Relaxed point defects in Cu2ZnSnSe4 (I-4)

Each is one defect in a periodic cell, named by the atoms that it adds and removes. Nearby atoms may have rearranged, and its site needn't be the most stable one. Unless it was free, the lattice is the bulk crystal's, which may come from another functional.

One Zn vacancy (Cu12Se24Sn6Zn5, charge -2), loosely relaxed in r2SCAN+rVV10:
47
Lattice="2.8357 -8.5072 -5.6639 2.8357 8.5072 -5.6639 8.5072 -2.8357 5.6639" pbc="T T T"
Cu 5.681 -0.002 -11.297
Cu 5.776 -2.786 -8.409
Sn 8.46 -0.091 -8.446
Cu 5.582 2.776 -8.429
Se 4.301 -4.137 -7.018
Se 6.939 -1.353 -6.911
Se 4.372 1.398 -6.915
Zn 5.682 -5.667 -5.668
Cu 8.416 -2.789 -5.75
Zn 11.312 0.003 -5.663
Cu 2.889 2.822 -5.744
Zn 5.674 5.631 -5.668
Cu 2.873 -2.78 -5.591
Cu 8.483 2.767 -5.593
Se 4.292 -1.292 -4.41
Se 7.055 1.279 -4.424
Se 4.182 -7.037 -4.282
Se 7.178 -4.295 -4.3
Se 12.851 -4.3 -4.263
Se 9.799 -1.377 -4.322
Se 4.148 4.309 -4.28
Sn 5.587 -2.807 -2.885
Cu 2.89 -0.096 -2.896
Cu 8.452 0.071 -2.903
Sn 5.744 2.79 -2.898
Cu 8.509 -5.667 -2.83
Sn 11.383 -2.735 -2.786
Sn 11.354 2.819 -2.83
Cu 8.497 5.662 -2.831
Se 9.873 -10.023 -1.357
Se 7.133 -7.003 -1.381
Se 4.211 -4.385 -1.359
Se 9.894 -4.343 -1.377
Se 1.482 -1.321 -1.361
Se 7.14 -1.339 -1.397
Se 4.196 1.336 -1.393
Se 9.851 1.328 -1.371
Se 7.119 4.358 -1.347
Zn 8.51 -2.84 -0.03
Cu 5.685 0.012 -0.04
Zn 8.519 2.871 0.009
Se 4.36 -1.472 1.329
Se 10.038 -1.475 1.337
Se 10.033 -7.157 1.355
Se 7.004 -4.218 1.355
Se 7.005 1.463 1.356
Sn 8.536 -0.01 2.828

One Sn vacancy (Cu12Se24Sn5Zn6, charge -4), relaxed in r2SCAN+rVV10:
47
Lattice="2.8357 -8.5072 -5.6639 2.8357 8.5072 -5.6639 8.5072 -2.8357 5.6639" pbc="T T T"
Cu 5.772 -2.942 -8.556
Sn 8.518 -0.051 -8.504
Cu 5.654 2.831 -8.438
Se 4.332 -4.155 -6.996
Se 7.026 -1.521 -7.023
Se 4.274 1.519 -6.96
Zn 5.767 -5.823 -5.762
Cu 8.629 -2.87 -5.746
Cu 2.845 -2.818 -5.667
Zn 11.326 -0.014 -5.672
Cu 2.84 8.482 -5.66
Zn 5.851 0.105 -5.571
Cu 8.465 2.717 -5.583
Cu 2.875 2.978 -5.586
Zn 5.502 5.608 -5.556
Se 7.182 -4.285 -4.357
Se 4.154 -7.034 -4.278
Se 12.881 -4.376 -4.299
Se 4.179 -1.335 -4.325
Se 9.802 -1.346 -4.281
Se 7.05 1.507 -4.158
Se 4.312 4.166 -4.166
Cu 8.528 -5.669 -2.888
Sn 11.407 -2.809 -2.882
Cu 8.399 0.076 -2.884
Sn 5.639 -2.872 -2.847
Cu 2.93 0.08 -2.774
Sn 11.298 2.83 -2.777
Cu 8.398 5.586 -2.747
Se 4.338 1.48 -1.515
Se 6.99 4.194 -1.497
Se 9.853 -10.05 -1.378
Se 7.154 -6.982 -1.388
Se 9.88 -4.316 -1.397
Se 1.505 -1.294 -1.405
Se 7.106 -1.333 -1.369
Se 4.197 -4.348 -1.305
Se 9.821 1.299 -1.347
Cu 5.528 0.054 -0.084
Zn 8.412 2.97 -0.112
Zn 8.492 -2.817 -0.001
Se 4.359 -1.498 1.339
Se 10.024 -1.452 1.348
Se 6.994 1.434 1.312
Se 10.007 -7.135 1.365
Se 6.988 -4.212 1.355
Sn 8.516 0.025 2.84

One Sn vacancy (Cu12Se24Sn5Zn6, charge -2, atomic moments summing to 1.6 μB), relaxed in r2SCAN+rVV10:
47
Lattice="2.8357 -8.5072 -5.6639 2.8357 8.5072 -5.6639 8.5072 -2.8357 5.6639" pbc="T T T"
Cu 5.725 -2.91 -8.561
Sn 8.5 -0.017 -8.51
Cu 5.671 2.819 -8.456
Se 4.325 -4.158 -7.006
Se 7.022 -1.506 -7.023
Se 4.282 1.524 -6.972
Zn 5.777 -5.798 -5.779
Cu 8.604 -2.859 -5.773
Cu 2.849 -2.826 -5.657
Zn 11.333 -0.003 -5.667
Zn 5.799 0.1 -5.556
Cu 8.462 2.735 -5.602
Cu 2.862 2.946 -5.575
Zn 5.553 5.582 -5.549
Se 7.191 -4.287 -4.367
Se 4.165 -7.019 -4.313
Se 12.871 -4.345 -4.316
Se 9.801 -1.364 -4.3
Se 4.168 -1.343 -4.304
Se 7.094 1.49 -4.165
Se 4.262 4.177 -4.165
Cu 8.503 -5.667 -2.883
Sn 5.657 -2.867 -2.851
Cu 8.445 0.058 -2.896
Sn 11.384 -2.824 -2.845
Sn 11.326 2.826 -2.79
Cu 2.907 0.073 -2.737
Cu 8.398 5.594 -2.749
Se 4.349 1.44 -1.51
Se 6.979 4.21 -1.517
Se 9.856 -10.03 -1.384
Se 7.142 -6.978 -1.374
Se 9.873 -4.342 -1.381
Se 1.505 -1.316 -1.363
Se 7.132 -1.337 -1.365
Se 4.206 -4.349 -1.322
Se 9.838 1.309 -1.336
Cu 5.571 0.029 -0.084
Zn 8.411 2.97 -0.123
Zn 8.497 -2.841 0.015
Cu 11.341 5.661 -0.011
Se 4.354 -1.476 1.339
Se 6.991 1.463 1.315
Se 10.016 -7.143 1.369
Se 6.981 -4.214 1.383
Se 10.018 -1.474 1.37
Sn 8.507 0.033 2.826

One Sn vacancy (Cu12Se24Sn5Zn6, charge -3, atomic moments summing to 0.8 μB), relaxed in r2SCAN+rVV10:
47
Lattice="2.8357 -8.5072 -5.6639 2.8357 8.5072 -5.6639 8.5072 -2.8357 5.6639" pbc="T T T"
Cu 5.738 -2.931 -8.539
Sn 8.515 -0.04 -8.507
Cu 5.661 2.83 -8.447
Se 4.332 -4.167 -6.987
Se 7.033 -1.521 -7.017
Se 4.276 1.519 -6.971
Zn 5.78 -5.834 -5.759
Cu 8.63 -2.877 -5.758
Cu 2.845 -2.822 -5.665
Zn 11.334 -0.006 -5.672
Cu 2.843 8.487 -5.67
Zn 5.822 0.096 -5.57
Cu 8.458 2.721 -5.598
Cu 2.866 2.961 -5.59
Zn 5.54 5.597 -5.559
Se 7.187 -4.289 -4.363
Se 4.157 -7.031 -4.285
Se 12.889 -4.356 -4.295
Se 9.797 -1.351 -4.293
Se 4.173 -1.34 -4.318
Se 7.073 1.495 -4.168
Se 4.272 4.182 -4.181
Cu 8.516 -5.673 -2.889
Sn 5.654 -2.867 -2.856
Sn 11.387 -2.82 -2.859
Cu 8.428 0.064 -2.876
Cu 2.925 0.077 -2.764
Sn 11.309 2.836 -2.782
Cu 8.401 5.592 -2.756
Se 4.346 1.487 -1.54
Se 7.002 4.195 -1.506
Se 9.854 -10.046 -1.378
Se 7.15 -6.981 -1.383
Se 9.868 -4.329 -1.387
Se 1.513 -1.304 -1.385
Se 7.104 -1.323 -1.366
Se 4.206 -4.346 -1.319
Se 9.821 1.312 -1.334
Cu 5.519 0.059 -0.094
Zn 8.409 2.981 -0.088
Zn 8.486 -2.82 0.009
Se 4.361 -1.489 1.34
Se 6.99 1.438 1.31
Se 10.01 -7.135 1.369
Se 6.983 -4.213 1.363
Se 10.021 -1.461 1.359
Sn 8.51 0.027 2.84

One Sn vacancy (Cu12Se24Sn5Zn6, charge -1, atomic moments summing to 0.8 μB), relaxed in r2SCAN+rVV10:
47
Lattice="2.8357 -8.5072 -5.6639 2.8357 8.5072 -5.6639 8.5072 -2.8357 5.6639" pbc="T T T"
Cu 5.717 -2.912 -8.551
Sn 8.499 -0.011 -8.504
Cu 5.672 2.82 -8.465
Se 4.33 -4.159 -7.005
Se 7.028 -1.517 -7.023
Se 4.289 1.529 -6.975
Zn 5.778 -5.804 -5.769
Cu 8.603 -2.868 -5.775
Cu 2.847 -2.829 -5.662
Zn 11.335 0.003 -5.66
Zn 5.799 0.099 -5.554
Cu 8.444 2.728 -5.612
Cu 2.866 2.947 -5.587
Zn 5.561 5.582 -5.548
Se 7.192 -4.289 -4.37
Se 4.163 -7.022 -4.314
Se 12.886 -4.335 -4.305
Se 9.798 -1.369 -4.306
Se 4.169 -1.346 -4.313
Se 7.102 1.488 -4.159
Se 4.249 4.18 -4.17
Cu 8.493 -5.673 -2.887
Sn 5.659 -2.861 -2.851
Cu 8.465 0.052 -2.893
Sn 11.374 -2.828 -2.829
Cu 2.908 0.075 -2.755
Sn 11.329 2.83 -2.789
Cu 8.396 5.588 -2.762
Se 4.347 1.434 -1.52
Se 6.987 4.209 -1.518
Se 9.85 -10.032 -1.383
Se 7.14 -6.974 -1.368
Se 9.864 -4.35 -1.379
Se 1.513 -1.306 -1.361
Se 7.134 -1.323 -1.37
Se 4.204 -4.348 -1.327
Se 9.834 1.316 -1.331
Cu 5.57 0.029 -0.087
Zn 8.418 2.983 -0.096
Zn 8.487 -2.842 0.022
Se 4.356 -1.472 1.34
Se 6.992 1.466 1.316
Se 10.018 -7.137 1.373
Se 6.97 -4.219 1.383
Se 10.019 -1.471 1.362
Sn 8.508 0.03 2.833
Cu 8.503 -2.848 5.645

One interstitial Se atom (Cu12Se25Sn6Zn6, charge -2), loosely relaxed in r2SCAN+rVV10:
49
Lattice="2.8357 -8.5072 -5.6639 2.8357 8.5072 -5.6639 8.5072 -2.8357 5.6639" pbc="T T T"
Cu 5.671 -0.095 -11.195
Cu 5.749 -2.953 -8.513
Se 4.479 1.508 -7.228
Se 7.077 -1.549 -7.037
Se 4.606 -4.077 -6.786
Cu 3.038 2.792 -5.871
Cu 8.54 -2.908 -5.69
Zn 5.701 0.013 -5.718
Zn 5.83 -5.676 -5.554
Cu 3.017 -2.723 -5.601
Zn 11.268 -0.208 -5.606
Se 4.198 4.297 -4.412
Se 4.254 -7.096 -4.328
Se 12.849 -4.45 -4.266
Se 7.189 1.398 -4.332
Se 7.393 -4.41 -4.169
Se 9.739 -1.426 -4.197
Se 4.172 -1.194 -4.22
Cu 2.947 -5.581 -3.007
Sn 5.763 -2.798 -2.982
Sn 5.74 -8.534 -2.809
Sn 11.386 -2.884 -2.849
Cu 2.681 -0.018 -2.763
Cu 8.441 0.04 -2.789
Sn 5.642 2.848 -2.848
Cu 8.703 -5.891 -2.6
Sn 10.694 -7.714 -1.987
Se 7.18 4.477 -1.566
Se 4.252 -4.287 -1.463
Se 4.068 1.358 -1.477
Se 7.108 -1.337 -1.352
Se 9.879 1.335 -1.373
Se 9.963 -4.353 -1.324
Se 1.414 -1.358 -1.339
Se 9.84 -10.196 -1.225
Se 7.111 -7.036 -1.228
Cu 5.527 0.023 -0.185
Zn 2.889 -2.826 -0.067
Zn 8.448 2.945 -0.118
Cu 5.63 -5.582 0.002
Zn 8.606 -2.778 -0.032
Se 6.566 1.875 0.929
Se 10.332 -1.624 1.149
Se 10.025 -7.14 1.222
Se 7.083 -4.175 1.291
Se 4.393 -1.436 1.282
Se 8.562 0.177 1.286
Cu 5.802 -2.75 2.696
Sn 8.525 -5.725 2.773

One interstitial Se atom (Cu12Se25Sn6Zn6, charge -1, atomic moments summing to 0.8 μB), loosely relaxed in r2SCAN+rVV10:
49
Lattice="2.8357 -8.5072 -5.6639 2.8357 8.5072 -5.6639 8.5072 -2.8357 5.6639" pbc="T T T"
Cu 5.68 -0.045 -11.23
Cu 5.705 -2.884 -8.522
Sn 8.56 -0.037 -8.469
Se 4.484 1.502 -7.2
Se 7.065 -1.55 -7.019
Se 4.545 -4.114 -6.861
Cu 3.052 2.798 -5.845
Cu 8.526 -2.91 -5.671
Zn 5.695 0.005 -5.688
Zn 5.811 -5.685 -5.566
Cu 2.967 -2.801 -5.629
Zn 11.258 -0.154 -5.539
Se 4.18 4.318 -4.387
Se 4.252 -7.082 -4.317
Se 12.839 -4.395 -4.309
Se 4.176 -1.279 -4.253
Se 7.201 1.396 -4.328
Se 7.353 -4.411 -4.168
Se 9.731 -1.425 -4.189
Cu 2.961 -5.597 -2.96
Sn 5.75 -2.82 -2.938
Sn 5.673 2.879 -2.874
Sn 11.388 -2.863 -2.842
Cu 2.753 -0.054 -2.78
Cu 8.452 0.049 -2.772
Cu 8.737 -5.935 -2.647
Sn 10.705 -7.726 -2.105
Se 4.092 1.387 -1.506
Se 7.184 4.489 -1.538
Se 4.25 -4.294 -1.423
Se 7.111 -1.342 -1.356
Se 9.919 1.344 -1.381
Se 9.952 -4.363 -1.343
Se 1.432 -1.334 -1.341
Se 9.858 -10.081 -1.212
Se 7.12 -7.04 -1.242
Cu 5.495 -0.002 -0.215
Zn 8.464 2.927 -0.133
Cu 5.664 -5.591 0.01
Zn 2.873 -2.825 -0.048
Zn 8.604 -2.8 -0.024
Se 6.563 1.84 0.892
Se 10.366 -1.66 1.141
Se 8.561 0.068 1.243
Se 10.025 -7.141 1.296
Se 7.065 -4.146 1.318
Se 4.384 -1.432 1.296
Sn 8.522 -5.676 2.781
Cu 5.8 -2.703 2.751

One interstitial Zn atom (Cu12Se24Sn6Zn7, charge +1, atomic moments summing to 0.7 μB), loosely relaxed in r2SCAN+rVV10:
49
Lattice="2.8357 -8.5072 -5.6639 2.8357 8.5072 -5.6639 8.5072 -2.8357 5.6639" pbc="T T T"
Cu 5.693 -2.817 -8.565
Sn 8.168 0.011 -8.516
Cu 5.625 2.845 -8.515
Se 4.437 -4.062 -6.985
Se 4.335 1.497 -7.044
Se 6.929 -1.636 -6.921
Zn 5.583 5.538 -5.836
Zn 5.762 -5.632 -5.679
Cu 2.891 -2.827 -5.664
Cu 2.867 2.83 -5.709
Cu 8.502 -2.887 -5.633
Zn 5.627 -0.03 -5.642
Cu 8.454 2.905 -5.58
Cu 2.898 8.44 -5.638
Zn 11.332 -0.016 -5.515
Se 4.038 -6.877 -4.472
Se 12.855 -4.306 -4.343
Se 4.172 -1.401 -4.252
Se 9.801 -1.407 -4.277
Se 7.204 1.316 -4.334
Se 4.16 4.286 -4.328
Se 7.282 -4.392 -4.243
Zn 8.485 -8.509 -2.93
Sn 5.709 2.82 -2.872
Cu 8.591 -5.845 -2.818
Sn 5.737 -2.871 -2.841
Sn 11.346 -2.863 -2.824
Cu 2.908 -0.005 -2.793
Cu 8.495 -0.02 -2.815
Se 9.865 -9.957 -1.397
Se 4.227 -4.406 -1.415
Se 9.894 -4.413 -1.37
Se 1.468 -1.315 -1.403
Se 9.891 1.309 -1.398
Se 7.134 4.408 -1.419
Se 7.134 -7.06 -1.339
Se 7.157 -1.334 -1.335
Se 4.262 1.324 -1.345
Zn 8.599 2.952 -0.192
Zn 8.538 -2.876 -0.043
Cu 5.706 -0.009 0.085
Se 10.039 -7.105 1.343
Se 6.978 -4.143 1.35
Se 10.157 -1.58 1.268
Se 4.195 -1.478 1.281
Se 7.199 1.445 1.326
Sn 8.487 -5.651 2.779
Cu 5.634 -2.726 2.776
Sn 8.834 -0.036 2.841

One interstitial Sn atom (Cu12Se24Sn7Zn6, charge +2), loosely relaxed in r2SCAN+rVV10:
49
Lattice="2.8357 -8.5072 -5.6639 2.8357 8.5072 -5.6639 8.5072 -2.8357 5.6639" pbc="T T T"
Cu 5.698 -0.006 -11.262
Cu 5.659 -2.806 -8.458
Sn 8.356 0.118 -8.379
Cu 5.603 2.86 -8.43
Se 7.001 -1.513 -6.97
Se 4.287 1.523 -6.977
Se 4.36 -4.104 -6.942
Cu 8.445 2.763 -5.726
Zn 5.551 5.62 -5.738
Zn 5.672 -5.686 -5.606
Cu 2.843 -2.832 -5.636
Cu 8.478 -2.77 -5.598
Zn 5.624 -0.005 -5.632
Zn 11.264 0.036 -5.566
Cu 2.826 2.826 -5.632
Se 4.077 -6.952 -4.257
Se 7.171 -4.285 -4.301
Se 12.869 -4.294 -4.274
Se 4.109 -1.346 -4.285
Se 7.162 1.36 -4.312
Se 4.096 4.352 -4.311
Se 9.809 -1.359 -4.245
Sn 5.596 -2.858 -2.869
Sn 5.691 2.924 -2.92
Cu 8.457 -5.619 -2.824
Sn 11.36 -2.821 -2.811
Cu 2.833 0.001 -2.805
Cu 8.525 0.083 -2.845
Sn 11.398 2.733 -2.781
Cu 9.03 5.151 -2.344
Se 7.202 -1.37 -1.46
Se 4.192 1.446 -1.459
Se 7.169 -6.985 -1.36
Se 9.902 -4.39 -1.376
Se 1.412 -1.293 -1.393
Se 4.174 -4.345 -1.332
Se 9.855 1.317 -1.308
Se 7.085 4.408 -1.316
Se 9.904 -9.952 -1.191
Cu 5.975 0.394 -0.367
Zn 8.625 -2.899 -0.015
Zn 8.541 2.917 -0.026
Se 3.894 -1.036 0.997
Se 7.037 -4.393 1.323
Se 10.04 -7.156 1.353
Se 10.049 -1.473 1.383
Se 7.039 1.596 1.405
Sn 6.387 -1.506 1.452
Sn 8.622 0.071 2.904

One interstitial Sn atom (Cu12Se24Sn7Zn6, charge +1, atomic moments summing to 0.7 μB), loosely relaxed in r2SCAN+rVV10:
49
Lattice="2.8357 -8.5072 -5.6639 2.8357 8.5072 -5.6639 8.5072 -2.8357 5.6639" pbc="T T T"
Cu 5.718 -0.032 -11.232
Cu 5.66 -2.826 -8.463
Sn 8.364 0.126 -8.367
Cu 5.632 2.876 -8.444
Se 6.983 -1.512 -6.974
Se 4.308 1.531 -7.013
Se 4.386 -4.094 -6.922
Cu 8.457 2.78 -5.702
Zn 5.575 5.624 -5.719
Zn 5.687 -5.673 -5.607
Cu 2.851 -2.832 -5.63
Cu 8.463 -2.767 -5.602
Zn 5.608 -0.002 -5.635
Zn 11.262 0 -5.556
Se 4.096 -6.95 -4.261
Se 7.197 -4.303 -4.29
Se 12.862 -4.318 -4.268
Se 4.093 -1.327 -4.276
Se 7.153 1.362 -4.316
Se 4.091 4.349 -4.327
Se 9.782 -1.358 -4.228
Sn 5.599 -2.865 -2.899
Sn 5.663 2.92 -2.913
Cu 8.454 -5.625 -2.798
Sn 11.358 -2.83 -2.814
Cu 2.816 -0.014 -2.785
Cu 8.503 0.085 -2.835
Sn 11.404 2.718 -2.783
Cu 9.012 5.172 -2.357
Se 7.189 -1.379 -1.462
Se 4.165 1.433 -1.464
Se 9.906 -4.402 -1.377
Se 1.42 -1.313 -1.375
Se 7.061 4.437 -1.358
Se 7.177 -6.983 -1.333
Se 4.182 -4.339 -1.326
Se 9.835 1.325 -1.306
Se 9.871 -10.015 -1.122
Cu 5.948 0.38 -0.38
Zn 8.511 2.951 -0.053
Zn 8.641 -2.89 -0.024
Cu 11.341 -0.01 -0.002
Se 3.925 -1.053 1.042
Se 10.046 -7.168 1.342
Se 7.055 -4.373 1.338
Se 10.119 -1.529 1.336
Se 6.964 1.693 1.325
Sn 6.462 -1.447 1.497
Sn 8.61 0.08 2.86

Se in place of one Cu atom (Cu11Se25Sn6Zn6, charge +1), loosely relaxed in r2SCAN+rVV10:
48
Lattice="2.8357 -8.5072 -5.6639 2.8357 8.5072 -5.6639 8.5072 -2.8357 5.6639" pbc="T T T"
Cu 5.691 -2.857 -8.522
Se 5.004 3.378 -8.215
Se 4.379 -4.211 -7.05
Se 7.068 -1.53 -7.073
Se 4.087 1.378 -6.801
Cu 3.012 -2.727 -5.839
Zn 11.273 -0.113 -5.778
Zn 5.708 -5.751 -5.662
Cu 8.519 -2.83 -5.679
Zn 5.788 -0.035 -5.678
Zn 5.677 5.71 -5.607
Se 4.218 -7.06 -4.294
Se 7.227 -4.336 -4.346
Se 12.89 -4.33 -4.339
Se 9.814 -1.36 -4.304
Se 4.202 -1.348 -4.319
Se 7.223 1.365 -4.317
Se 4.17 4.28 -4.323
Sn 5.7 -8.537 -2.906
Sn 11.331 -2.886 -2.908
Sn 5.748 -2.837 -2.899
Cu 8.529 -5.693 -2.848
Cu 2.873 -0.03 -2.818
Cu 8.495 -0.009 -2.815
Sn 5.686 2.82 -2.84
Sn 11.341 2.833 -2.789
Cu 8.515 5.656 -2.786
Se 7.148 -7.027 -1.412
Se 9.86 -4.337 -1.388
Se 1.511 -1.331 -1.358
Se 7.158 -1.343 -1.358
Se 4.241 1.287 -1.376
Se 7.138 4.337 -1.354
Se 9.908 -10.084 -1.329
Se 4.318 -4.29 -1.253
Se 9.852 1.295 -1.348
Cu 5.763 -5.711 -0.003
Zn 8.48 -2.862 0.027
Cu 0.097 -0.016 0.032
Cu 5.697 -0.019 -0.007
Zn 8.503 2.83 -0.011
Cu 11.184 0.009 0.139
Se 9.875 -6.882 0.99
Se 6.958 -4.198 1.389
Se 4.421 -1.502 1.367
Se 9.963 -1.529 1.435
Se 7.005 1.452 1.351
Sn 8.48 -0.008 2.862

Cu in place of one Se atom (Cu13Se23Sn6Zn6, charge -1), relaxed in r2SCAN+rVV10:
48
Lattice="2.8357 -8.5072 -5.6639 2.8357 8.5072 -5.6639 8.5072 -2.8357 5.6639" pbc="T T T"
Cu 5.85 -2.737 -8.567
Cu 5.424 3.024 -8.096
Se 4.42 -4.077 -7.229
Se 7.113 -1.421 -7.032
Se 4.247 1.454 -6.862
Zn 5.6 -5.611 -5.757
Cu 2.903 -2.948 -5.714
Zn 11.447 -0.153 -5.704
Cu 8.491 -2.794 -5.615
Zn 5.699 -0.08 -5.595
Cu 8.578 2.767 -5.605
Cu 3.823 -6.752 -4.326
Se 7.133 -4.334 -4.304
Se 12.91 -4.218 -4.283
Se 4.111 -1.423 -4.28
Se 7.188 1.342 -4.264
Se 4.216 4.313 -4.347
Se 9.858 -1.363 -4.242
Sn 5.458 -8.191 -2.996
Cu 8.344 5.596 -2.947
Cu 8.452 -5.715 -2.795
Sn 5.644 -2.855 -2.783
Sn 11.323 -2.871 -2.752
Cu 2.798 -0.01 -2.827
Cu 8.556 0.044 -2.754
Sn 5.672 2.842 -2.817
Se 9.805 -10.082 -1.62
Se 7.134 -1.313 -1.353
Se 4.166 1.323 -1.354
Se 9.908 1.434 -1.363
Se 7.167 -7.081 -1.303
Se 9.848 -4.424 -1.29
Se 1.453 -1.241 -1.291
Se 7.102 4.378 -1.323
Se 4.225 -4.334 -1.226
Cu 11.154 5.666 -0.179
Zn 8.417 -2.878 0.043
Zn 2.856 -2.694 0.031
Cu 5.66 0.016 0.018
Cu 11.266 0.076 0.024
Zn 8.553 2.884 -0.021
Se 10.752 -7.896 0.98
Se 10.013 -1.488 1.321
Se 7.003 1.527 1.339
Se 6.981 -4.226 1.409
Se 4.255 -1.327 1.427
Sn 8.792 -5.817 2.636
Sn 8.523 0.016 2.763

Cu in place of one Se atom (Cu13Se23Sn6Zn6, charge -3), relaxed in r2SCAN+rVV10:
48
Lattice="2.8357 -8.5072 -5.6639 2.8357 8.5072 -5.6639 8.5072 -2.8357 5.6639" pbc="T T T"
Cu 5.945 -2.768 -8.594
Cu 5.444 2.997 -8.184
Se 4.519 -3.972 -7.183
Se 7.137 -1.466 -7.019
Se 4.273 1.458 -6.899
Zn 5.554 -5.564 -5.673
Cu 2.956 -2.917 -5.676
Zn 11.424 -0.175 -5.727
Cu 8.547 -2.781 -5.587
Zn 5.734 -0.08 -5.618
Cu 3.809 -6.796 -4.41
Se 7.306 1.275 -4.36
Se 4.244 4.3 -4.377
Se 7.182 -4.305 -4.277
Se 12.966 -4.247 -4.252
Se 4.113 -1.347 -4.255
Se 9.85 -1.301 -4.203
Sn 5.409 -8.187 -2.995
Cu 8.285 5.577 -3.002
Cu 8.503 -5.665 -2.785
Sn 11.32 -2.885 -2.774
Sn 5.661 -2.825 -2.796
Cu 2.803 0.041 -2.789
Sn 5.695 2.729 -2.792
Cu 8.505 0.037 -2.718
Se 7.201 -7.081 -1.361
Se 1.41 -1.283 -1.368
Se 4.201 -4.33 -1.269
Se 7.122 -1.297 -1.296
Se 9.857 1.413 -1.318
Se 7.14 4.398 -1.309
Se 9.855 -4.414 -1.24
Se 4.035 1.344 -1.218
Cu 11.092 5.594 -0.246
Cu 5.753 -5.72 -0.037
Zn 2.812 -2.698 -0.002
Cu 5.638 0.056 0.044
Cu 11.285 0.057 0.026
Zn 8.554 2.92 0.014
Zn 8.434 -2.857 0.092
Se 10.745 -7.904 0.894
Se 10.015 -1.467 1.347
Se 6.963 -4.239 1.391
Se 4.208 -1.337 1.404
Se 7.002 1.558 1.352
Sn 8.719 -5.908 2.629
Sn 8.528 0.057 2.877
Se 6.87 -1.646 4.038

Cu in place of one Sn atom (Cu13Se24Sn5Zn6, charge -3), relaxed in r2SCAN+rVV10:
48
Lattice="2.8357 -8.5072 -5.6639 2.8357 8.5072 -5.6639 8.5072 -2.8357 5.6639" pbc="T T T"
Cu 5.75 -2.911 -8.539
Sn 8.521 -0.041 -8.504
Cu 5.67 2.832 -8.463
Se 4.333 -4.152 -7.007
Se 7.031 -1.522 -7.025
Se 4.295 1.514 -6.988
Zn 5.742 -5.776 -5.744
Cu 8.582 -2.855 -5.715
Cu 2.851 -2.824 -5.668
Zn 11.336 -0.014 -5.669
Cu 2.842 8.483 -5.662
Zn 5.794 0.078 -5.602
Cu 8.49 2.766 -5.619
Cu 2.869 2.911 -5.628
Zn 5.559 5.601 -5.577
Se 4.161 -7.039 -4.291
Se 12.87 -4.365 -4.311
Se 7.184 -4.298 -4.348
Se 9.812 -1.353 -4.287
Se 4.173 -1.337 -4.323
Se 7.102 1.463 -4.219
Se 4.257 4.19 -4.211
Cu 8.523 -5.672 -2.873
Sn 11.391 -2.826 -2.872
Cu 8.427 0.048 -2.86
Sn 5.651 -2.86 -2.847
Cu 2.895 0.051 -2.797
Cu 5.683 2.817 -2.825
Sn 11.317 2.827 -2.79
Cu 8.429 5.606 -2.772
Se 4.298 1.414 -1.457
Se 9.858 -10.05 -1.371
Se 7.158 -6.989 -1.381
Se 9.878 -4.332 -1.387
Se 1.506 -1.312 -1.382
Se 7.123 -1.334 -1.365
Se 9.834 1.298 -1.353
Se 7.032 4.24 -1.445
Se 4.203 -4.35 -1.323
Zn 8.433 2.913 -0.088
Zn 8.502 -2.829 0
Cu 5.591 0.025 -0.05
Se 4.357 -1.503 1.342
Se 10.031 -1.462 1.346
Se 6.998 1.438 1.328
Se 10.018 -7.138 1.358
Se 6.991 -4.21 1.36
Sn 8.521 0.008 2.842

Cu in place of one Sn atom (Cu13Se24Sn5Zn6, charge -2, atomic moments summing to 0.9 μB), relaxed in r2SCAN+rVV10:
48
Lattice="2.8357 -8.5072 -5.6639 2.8357 8.5072 -5.6639 8.5072 -2.8357 5.6639" pbc="T T T"
Cu 5.734 -2.922 -8.54
Sn 8.516 -0.032 -8.505
Cu 5.671 2.83 -8.467
Se 4.332 -4.166 -7.006
Se 7.033 -1.525 -7.027
Se 4.291 1.517 -6.995
Zn 5.746 -5.775 -5.725
Cu 8.577 -2.86 -5.723
Cu 2.85 -2.829 -5.672
Zn 11.342 -0.007 -5.666
Cu 2.841 8.485 -5.666
Zn 5.773 0.068 -5.609
Cu 8.486 2.763 -5.629
Cu 2.862 2.906 -5.624
Zn 5.597 5.605 -5.594
Se 4.16 -7.039 -4.293
Se 12.878 -4.357 -4.307
Se 7.189 -4.299 -4.344
Se 9.808 -1.356 -4.297
Se 4.17 -1.345 -4.32
Se 7.09 1.478 -4.226
Se 4.267 4.186 -4.226
Cu 8.514 -5.676 -2.867
Sn 5.661 -2.854 -2.853
Sn 11.377 -2.833 -2.854
Cu 8.441 0.058 -2.872
Cu 2.89 0.039 -2.794
Cu 5.677 2.826 -2.821
Sn 11.326 2.83 -2.797
Cu 8.441 5.611 -2.788
Se 4.289 1.41 -1.461
Se 9.86 -10.046 -1.369
Se 7.152 -6.992 -1.374
Se 9.872 -4.338 -1.38
Se 1.502 -1.321 -1.368
Se 7.125 -1.32 -1.371
Se 7.054 4.248 -1.448
Se 4.214 -4.351 -1.339
Se 9.838 1.31 -1.347
Cu 5.593 0.023 -0.052
Zn 8.429 2.908 -0.057
Zn 8.499 -2.827 0.004
Se 4.36 -1.49 1.347
Se 6.991 1.437 1.338
Se 10.021 -7.137 1.362
Se 6.992 -4.213 1.362
Se 10.028 -1.469 1.356
Sn 8.515 0.005 2.842
